Relaxed structures: amorphous Ge30As27Te43

A learned potential made each cell by melting and quenching, and DFT then relaxed it at 0 K.

A cell of the glass, with its volume free (As26Ge29Te42), relaxed in r2SCAN+rVV10:
97
Lattice="14.4195 0 0 0 14.4195 0 0 0 14.4195" pbc="T T T"
Te 8.895 0.38 0.142
Te 0.415 1.311 0.325
As 10.024 2.705 0.294
Ge 7.82 3.864 0.29
Te 0.643 9.119 0.315
Te 11.089 11.453 0.304
As 2.656 4.651 0.814
Ge 6.663 7.904 1.084
Te 6.176 2.096 1.276
Te 7.303 11.333 1.272
Ge 2.56 7.963 1.659
Ge 10.481 13.521 1.831
Ge 4.752 11.011 1.915
Te 7.743 5.66 2.113
Ge 14.122 12.873 2.095
Ge 4.302 3.632 2.294
As 1.502 5.95 2.609
Te 11.62 6.926 2.576
Te 12.52 0.492 2.771
As 4.559 8.71 2.919
Te 2.566 1.838 3.12
Ge 10.766 9.582 3.248
Te 7.807 9.31 3.275
As 13.016 11.114 3.488
Te 4.26 12.993 3.512
Ge 1.652 12.47 3.761
Te 9.324 12.795 4.092
Te 10.02 3.223 4.153
As 4.946 5.083 4.162
Te 0.82 9.94 4.246
Ge 10.071 5.858 4.451
Ge 13.623 6.545 4.584
Te 13.674 3.806 4.75
As 2.753 5.938 4.748
As 6.738 1.527 5.081
Te 3.829 9.649 5.266
Te 7.713 6.857 5.372
As 11.091 14.196 5.472
Ge 12.851 12.412 5.571
As 2.85 1.918 5.728
Ge 4.979 3.151 5.701
Ge 1.599 4.015 5.8
Ge 10.924 9.037 5.849
Te 0.76 13.609 5.975
As 8.377 3.059 6.21
Te 11.659 6.53 6.513
Ge 5.354 8.094 6.803
Te 5.832 14.369 6.975
Ge 8.836 8.586 7.112
Te 6.936 10.412 7.081
Te 12.31 10.597 7.403
Te 12.745 1.955 7.575
Te 0.617 7.086 7.584
Te 9.815 13.69 7.807
Te 5.581 4.021 8.095
As 9.243 1.821 8.235
As 1.634 4.761 8.152
As 3.826 11.719 8.494
Ge 6.717 1.682 8.739
As 2.296 9.799 8.804
Ge 13.973 3.755 9.025
Te 8.563 6.888 9.084
Te 4.072 7.869 9.114
Te 2.42 1.072 9.18
Ge 6.023 11.161 9.48
Te 13.715 12.795 9.747
As 12.252 5.311 9.931
Ge 12.87 0.857 9.988
Ge 14.046 7.02 10.01
As 7.229 13.071 10.33
Ge 3.153 13.258 10.284
As 13.563 9.362 10.57
Te 10.056 10.475 10.786
Te 8.763 4.132 10.912
As 14.357 2.485 11.136
Ge 8.512 8.484 11.131
Te 10.537 0.544 11.156
Ge 3.178 2.732 11.176
As 1.512 9.923 11.25
Te 5.836 1.81 11.315
As 1.175 12.396 11.543
Te 1.488 6.311 11.704
Te 6.17 9.642 11.674
Ge 5.218 13.683 11.652
As 12.742 4.159 12.105
Ge 10.62 2.883 12.302
Ge 8.099 11.709 12.319
As 7.206 5.2 12.687
Te 12.362 8.384 12.675
As 12.997 0.185 13.412
Te 3.002 1.244 13.544
Te 8.807 7.196 13.471
As 14.267 6.826 13.74
As 13.496 12.333 14.117
Te 4.056 6.689 14.217
Te 3.368 11.437 14.183
Ge 4.904 13.662 14.172

A cell of the glass, with its volume free (As28Ge31Te44), relaxed in r2SCAN+rVV10:
103
Lattice="14.7766 0 0 0 14.7766 0 0 0 14.7766" pbc="T T T"
Ge 7.79 0.919 0.243
Te 13.176 6.693 0.366
Te 14.231 14.138 0.405
Ge 11.974 4.306 0.61
As 10.829 7.887 0.559
Te 7.451 9.844 0.89
Te 8.896 13.431 0.892
As 1.491 4.923 1.227
Ge 0.868 2.538 1.436
Ge 12.011 0.44 1.513
Ge 4.382 0.492 1.477
Te 1.161 11.277 1.738
Te 8.025 5.772 1.956
As 1.698 8.691 2.024
Te 6.333 2.064 2.059
Te 5.123 12.712 2.101
As 4.869 6.628 2.17
Te 11.972 10.251 2.383
Te 13.273 2.818 2.529
Ge 10.357 4.901 2.742
As 3.38 4.797 2.854
As 4.013 8.825 2.917
Te 2.32 1.021 3.027
Ge 12.484 12.762 3.01
As 8.6 11.684 3.914
As 6.798 13.408 4.064
Te 14.603 6.4 4.182
Te 1.954 12.033 4.293
Te 9.504 3.099 4.53
Ge 2.366 6.025 4.715
Te 11.214 6.696 4.68
Te 7.31 8.453 4.667
Ge 11.846 9.38 4.806
Ge 14.284 12.854 4.787
Te 10.544 13.171 4.896
Te 14.469 0.631 5.202
As 3.29 8.254 5.203
Te 5.598 4.712 5.636
Te 14.341 9.029 5.738
As 5.496 11.955 5.651
Ge 9.029 6.898 6.046
Ge 5.382 7.319 6.092
Ge 7.621 10.74 6.134
Ge 8.125 4.562 6.2
As 14.244 4.702 6.255
Ge 10.827 10.99 6.609
Te 2.061 4.329 6.678
Te 7.805 0.266 7.006
Te 3.679 0.511 7.112
Te 13.456 11.618 7.114
Ge 5.642 13.651 7.44
Te 11.47 1.424 7.459
Te 2.654 11.238 7.603
Ge 14.156 0.098 7.861
As 10.953 3.97 7.865
As 13.608 6.297 8.031
Te 9.902 8.08 8.118
Ge 1.748 13.718 8.138
Te 5.695 8.118 8.526
As 8.597 4.155 8.569
Ge 7.809 9.824 8.616
As 1.001 7.347 8.679
Te 0.719 2.238 9
Ge 7.835 1.857 9.082
Ge 14.119 4.404 9.579
As 12.653 9.708 9.701
Te 9.785 12.388 9.715
Te 6.062 12.525 9.769
As 0.359 9.506 9.866
Te 5.467 2.444 10.011
Ge 3.607 11.632 9.984
Ge 11.412 1.223 10.089
Ge 11.862 3.65 10.168
Te 1.21 5.739 10.808
Ge 12.138 11.949 10.772
Te 2.124 13.57 10.785
Te 13.301 14.339 10.933
As 9.148 0.905 10.988
Te 3.679 9.394 11.334
As 12.58 7.981 11.482
Te 8.865 9.061 11.658
Te 10.392 5.063 11.766
As 0.137 8.45 12.11
Ge 8.851 11.824 12.219
Ge 8.817 2.982 12.29
As 6.303 2.962 12.458
Te 5.815 6.635 12.664
As 6.482 0.505 12.935
Ge 11.111 9.02 13.13
Te 13.181 2.744 13.238
Te 0.211 10.886 13.28
Te 11.438 11.633 13.357
As 2.846 10.453 13.614
Te 3.974 0.235 13.695
Ge 7.641 8.09 13.786
As 11.294 0.958 13.853
As 0.573 1.386 14.032
Te 3.131 4.324 14.056
As 9.16 6.267 14.435
As 2.171 8.205 14.438
As 9.565 2.579 14.604
Ge 4.108 6.673 14.604
Ge 6.718 12.229 14.561

A cell of the glass, with its volume free (As26Ge29Te42), relaxed in r2SCAN+rVV10:
97
Lattice="14.2562 0 0 0 14.2562 0 0 0 14.2562" pbc="T T T"
Ge 4.533 3.24 0.115
As 11.615 9.198 0.079
As 10.528 5.249 0.157
Ge 1.278 7.446 0.258
Te 5.187 11.639 0.431
Te 1.142 10.232 0.683
Ge 5.167 5.423 1.195
Ge 3.951 14.197 1.264
Te 2.523 2.365 1.45
Te 7.477 9.343 1.71
Te 13.359 6.89 1.799
As 8.619 12.133 1.827
As 12.145 3.302 2.024
As 9.988 8.589 1.962
Te 3.117 6.78 2.138
Te 9.662 0.4 2.199
As 0.054 4.469 2.226
Ge 3.162 10.514 2.638
Te 12.661 11.573 2.798
Te 13.144 1.017 2.896
Ge 8.501 3.325 3.141
Ge 10.23 10.739 3.146
Te 2.139 13.012 3.085
Te 5.711 0.69 3.272
Te 6.356 5.158 3.533
Ge 7.228 12.861 3.75
Te 10.767 4.663 3.818
Ge 6.444 8.055 4.005
Te 1.083 9.309 4.251
As 0.117 4.504 4.703
Ge 9.121 14.207 4.748
Ge 0.152 2.031 4.885
As 2.612 4.335 4.932
Te 5.674 11.095 4.922
As 2.578 1.804 4.95
Ge 3.922 13.813 4.986
Te 8.898 7.665 5.12
As 13.782 11.292 5.214
As 9.74 10.517 5.567
Te 8.865 2.309 5.874
Te 12.55 7.241 5.861
Te 4.247 7.192 6.118
Ge 12.021 9.761 6.163
Te 10.869 13.018 6.212
Te 5.324 2.564 6.613
Ge 2.08 8.636 6.602
Te 13.695 0.863 7.058
Ge 6.95 11.953 7.243
As 2.918 1.659 7.382
Ge 7.099 0.834 7.531
As 0.384 7.056 7.506
Te 2.058 4.166 7.589
Te 7.805 5.285 7.803
Ge 8.882 7.724 7.846
Te 1.49 10.812 8.039
Ge 12.981 3.227 8.234
Ge 4.568 5.401 8.239
Te 6.561 9.342 8.295
Te 4.715 12.915 8.582
Te 11.809 9.889 8.808
Ge 14.247 8.914 9.083
Te 11.714 5.935 9.447
Te 3.269 7.518 9.419
Te 10.924 1.799 9.51
Te 13.081 12.623 9.625
Te 9.097 12.433 9.834
Te 7.257 1.949 10.115
As 4.631 1.893 10.297
Ge 7.331 10.594 10.448
Ge 7.741 4.729 10.491
Te 0.333 2.955 10.582
Ge 10.263 4.105 10.748
Ge 13.049 0.749 10.814
Te 9.375 7.781 10.984
As 5.261 11.96 10.964
As 3.386 10.305 11.284
As 0.23 8.454 11.524
Ge 13.057 6.413 11.658
As 2.299 6.993 11.81
Te 4.087 3.974 11.862
Ge 4.708 0.077 12.038
As 5.983 7.427 12.013
Ge 13.552 11.624 12.176
Te 8.9 13.807 12.242
As 11.109 10.721 12.422
As 7.678 9.225 12.453
Te 2.215 13.946 12.807
As 11.367 3.514 12.883
Ge 13.789 4.3 12.874
As 11.066 7.231 12.972
As 3.981 8.564 12.984
Ge 2.929 11.469 13.401
Te 12.929 14.185 13.381
Te 8.108 4.305 13.778
As 10.665 12.67 13.809
Te 6.194 1.135 13.96
As 6.94 6.631 14.222

A cell of the glass, with its volume free (As28Ge31Te44), relaxed in r2SCAN+rVV10:
103
Lattice="14.6468 0 0 0 14.6468 0 0 0 14.6468" pbc="T T T"
Te 3.206 9.375 0.032
As 11.89 2.567 0.087
Te 2.012 14.255 0.122
Te 13.11 7.977 0.168
As 8.68 4.786 0.251
Ge 11.129 4.901 0.374
Ge 4.531 14.063 0.567
Ge 3.413 2.989 0.698
Te 7.38 9.14 0.721
Ge 9.829 1.658 1.173
Te 0.059 4.51 1.242
Te 13.283 14.601 1.485
Ge 8.061 6.656 1.713
Te 5.346 1.527 1.846
Te 11.114 10.46 2.068
Te 4.957 11.95 2.055
As 7.842 13.237 2.225
Ge 5.734 5.968 2.265
As 8.566 3.429 2.356
Ge 8.538 10.866 2.512
Ge 0.468 2.092 2.579
Ge 1.14 13.989 2.644
As 11.713 5.7 2.658
As 10.101 14.304 2.673
Te 0.217 11.277 2.772
Te 2.469 4.281 2.954
Ge 12.331 12.659 2.988
As 9.931 7.397 3.087
Te 4.458 8.069 3.103
As 10.37 4.102 3.985
Ge 3.539 13.163 3.99
Te 5.299 4.39 4.346
Te 13.281 2.628 4.442
Te 7.368 9.887 4.635
Ge 7.566 13.718 4.646
As 9.294 0.842 4.704
As 13.357 8.267 4.751
As 9.02 6.02 4.937
As 11.111 9.26 5.286
Ge 0.748 11.4 5.342
As 5.001 6.841 5.439
Te 5.293 14.595 5.44
Ge 12.232 12.854 5.507
Te 3.274 11.036 5.633
Ge 0.097 4.539 5.675
Te 14.607 13.836 5.98
Te 2.473 6.761 6.11
As 13.017 6.379 6.336
Te 8.529 11.835 6.254
Ge 10.624 7.078 6.487
As 10.473 14.312 6.52
As 14.224 9.72 6.672
As 12.043 10.815 7.012
Te 7.771 2.899 7.446
Te 11.705 1.829 7.524
Te 3.646 2.294 7.689
Te 0.417 3.697 8.267
Te 8.113 8.913 8.383
Te 5.82 5.883 8.538
Ge 3.384 6.933 8.534
Te 13.932 7.351 8.609
Ge 2.204 13.569 8.586
Ge 13.904 0.688 8.801
Ge 5.919 1.105 8.78
Te 3.59 9.535 8.762
Te 9.776 6.743 8.938
Ge 9.522 2.088 9.111
Te 0.666 11.324 9.293
Te 4.757 12.798 9.374
Ge 4.288 3.965 9.555
As 13.187 4.984 9.659
Te 13.021 12.885 9.89
Te 8.868 14.335 10.038
As 2.47 5.503 10.36
Ge 7.082 9.03 10.787
Te 11.625 9.429 10.989
Te 13.511 2.078 11.121
Te 9.753 3.792 11.079
As 4.595 8.886 11.079
Te 1.74 0.012 11.152
Te 5.553 2.47 11.189
As 7.696 11.348 11.259
As 0.651 7.932 11.593
Ge 3.699 13.011 11.737
Ge 14.057 5.759 11.937
As 4.02 6.61 12.021
Te 8.167 7.207 12.287
Ge 13.91 13.755 12.343
Ge 9.788 0.12 12.424
Ge 11.247 2.098 12.381
Ge 9.815 10.695 12.413
Ge 13.657 9.429 12.695
Ge 4.203 10.728 12.712
As 5.617 13.965 12.992
As 11.924 6.35 13.155
Te 1.036 4.068 13.278
As 6.463 11.682 13.386
As 2.129 7.263 13.513
Te 0.237 11.489 13.567
Te 10.933 12.74 13.649
As 9.571 8.723 13.9
Te 7.999 1.137 14.024
Te 5.067 5.008 14.616

A cell of the glass, with its volume free (As26Ge29Te42), relaxed in r2SCAN+rVV10:
97
Lattice="14.3114 0 0 0 14.3114 0 0 0 14.3114" pbc="T T T"
Te 4.231 6.701 0.355
As 7.346 1.868 0.94
As 5.048 2.822 1.136
As 10.32 9.816 1.062
Te 13.994 11.251 1.058
Te 3.384 13.611 1.158
Ge 8.353 4.073 1.509
Te 6.35 11.029 1.468
Ge 11.49 11.957 1.451
Ge 10.847 4.338 1.619
Te 0.536 7.651 1.927
Te 11.666 1.861 1.966
Te 1.472 3.447 2.281
As 2.872 8.939 2.354
Te 7.018 6.031 2.611
Te 7.191 0.063 2.871
As 2.962 0.765 3.294
As 0.173 5.508 3.294
Te 11.368 6.176 3.455
Te 2.444 11.23 3.48
Ge 13.777 2.215 3.569
Te 0.541 14.108 3.842
Te 8.509 9.355 3.871
Te 11.293 12.822 3.941
Ge 8.9 6.742 4.261
Ge 3.756 8.386 4.565
Te 3.964 5.76 4.774
Ge 10.939 10.271 4.76
Te 9.463 3.264 4.902
Te 13.371 8.897 5.02
Ge 6.052 9.413 4.984
Ge 7.791 1.273 5.101
Ge 4.317 13.965 5.211
Ge 1.413 5.743 5.446
As 13.081 3.276 5.849
Ge 0.954 11.074 5.851
Te 6.127 11.99 5.855
As 5.533 1.741 6.049
Te 1.317 3.306 6.405
As 6.812 4.607 6.353
As 9.131 14.125 6.561
As 8.573 6.311 6.683
As 12.742 1.069 6.933
Te 2.659 9.166 6.898
Te 2.334 13.502 6.954
Te 6.708 8.199 7.321
Te 10.108 10.295 7.285
As 10.351 1.862 7.385
Ge 0.827 7.28 7.374
Ge 5.005 6.014 7.548
As 12.895 8.588 7.572
As 11.787 12.268 7.716
Te 11.811 4.875 8.075
As 5.999 1.555 8.445
As 7.656 3.432 8.379
Te 4.379 12.276 8.524
As 7.71 14.022 8.587
Te 13.819 10.842 8.727
Te 2.244 5.903 9.156
Ge 13.688 1.49 9.254
Te 1.973 1.774 9.858
Te 9.683 0.87 9.97
Ge 12.947 3.719 10.027
Te 6.569 5.23 10.003
Ge 11.066 12.823 10.096
Ge 2.225 9.527 10.271
Te 6.706 11.02 10.475
As 13.291 13.821 10.595
Te 4.56 8.294 10.71
Te 10.119 6.32 10.818
Ge 0.389 5.229 10.866
Te 2.672 12.212 10.906
As 13.554 7.396 11.083
As 8.397 8.333 11.059
As 10.222 9.984 11.12
Te 4.317 4.208 11.339
Ge 8.895 11.915 12.04
Ge 5.026 12.053 12.156
Te 5.994 0.147 12.336
Te 11.448 3.217 12.288
Ge 1.947 1.861 12.53
Ge 12.626 0.673 12.643
Te 0.995 8.717 12.593
Ge 11.789 6.954 12.735
As 13.482 10.744 12.859
Te 1.459 4.415 13.122
Te 7.968 4.577 13.228
Ge 5.388 8.535 13.178
Ge 11.407 9.4 13.199
As 7.795 8.135 13.455
Ge 5.418 4.561 13.698
Te 10.66 13.527 13.743
Ge 4.092 1.209 13.819
Te 0.461 0.332 14.052
As 12.463 4.934 14.076
Ge 8.295 10.483 14.083
As 4.426 10.619 14.108

A cell of the glass, with its volume free (As28Ge31Te44), relaxed in r2SCAN+rVV10:
103
Lattice="14.6013 0 0 0 14.6013 0 0 0 14.6013" pbc="T T T"
Ge 11.928 8.948 0.305
Te 13.15 0.716 0.404
As 5.309 4.041 0.385
As 14.566 4.358 0.504
Te 13.567 10.959 0.629
Te 2.222 13.396 0.591
Te 12.017 4.994 0.899
Te 5.993 11.761 1.249
As 9.384 13.032 1.231
As 9.621 0.941 1.474
Ge 8.255 8.587 1.8
Te 5.61 8.187 1.985
Te 8.929 6.033 2.089
Ge 12.477 7.324 2.155
Te 7.253 1.728 2.265
Te 2.832 5.314 2.287
Ge 3.688 12.281 2.395
As 0.285 7.499 2.482
As 11.471 13.009 2.595
Ge 0.166 9.967 2.775
Ge 12.932 1.536 2.993
As 7.703 12.603 3.048
As 2.655 10.146 3.094
Ge 5.302 5.742 3.266
Te 3.007 2.8 3.579
Ge 8.578 10.339 3.59
As 10.735 0.601 3.661
As 13.642 3.851 3.691
Te 3.904 14.122 4.199
Te 11.001 10.997 4.253
Ge 5.218 9.286 4.51
Te 14.542 0.199 4.584
Te 11.303 7.19 4.591
As 0.4 6.642 4.778
Ge 0.798 2.648 4.965
As 9.706 3.298 4.992
As 14.045 10.538 5.091
Ge 11.874 4.506 5.307
Ge 1.894 10.319 5.429
Te 4.53 6.922 5.708
Te 7.612 9.294 5.74
Ge 2.132 7.912 5.949
Ge 13.483 8.206 5.911
Te 8.436 5.407 6.028
Te 5.3 12.561 5.972
Te 6.757 1.683 6.095
As 9.58 13.859 6.31
Ge 9.266 1.644 6.841
As 11.976 13.423 6.825
As 6.275 4.059 7.063
Ge 3.112 11.714 7.121
Te 3.746 2.209 7.26
Te 1.279 3.481 7.404
Te 12.35 4.877 7.838
Te 1.556 13.717 7.883
Ge 9.909 5.968 8.228
Te 10.294 8.562 8.153
Te 12.701 0.793 8.394
Te 1.503 7.553 8.41
Te 8.365 12.939 8.449
Ge 13.348 7.973 8.478
Te 13.861 10.758 8.479
Te 4.486 10.106 8.725
As 11.45 11.817 8.823
Te 6.642 7.196 9.109
As 9.526 2.334 9.173
Ge 7.422 3.629 9.238
As 3.146 0.697 9.361
Ge 7.712 9.786 9.626
As 4.97 13.613 9.772
Ge 8.683 0.276 10.194
As 8.411 5.649 10.228
Ge 1.139 11.774 10.303
Ge 12.193 13.672 10.317
As 9.686 8.594 10.745
Te 3.393 5.618 10.775
Te 5.533 2.867 10.88
Ge 6.429 0.465 11.158
As 0.925 4.891 11.21
As 3.883 9.271 11.216
Te 11.219 10.473 11.605
As 3.409 13.003 11.557
Te 12.204 3.797 11.654
Te 1.363 9.462 11.736
As 1.021 2.431 11.774
Te 14.122 13.177 11.941
Te 7.08 11.252 11.977
Te 10.382 14.39 12.071
As 4.582 11.117 12.688
Te 13.148 7.705 12.754
Ge 11.068 5.85 12.995
Te 6.692 7.106 12.977
Ge 4.51 5.651 13.177
Ge 13.818 2.742 13.436
Te 8.961 3.387 13.364
Ge 0.579 6.04 13.424
Ge 3.883 14.511 13.472
As 6.395 14.487 13.541
Te 2.811 2.345 13.677
Te 9.433 9.553 14.168
Ge 6.79 2.182 14.299
Te 2.755 7.304 14.325
Ge 7.51 5.225 14.59
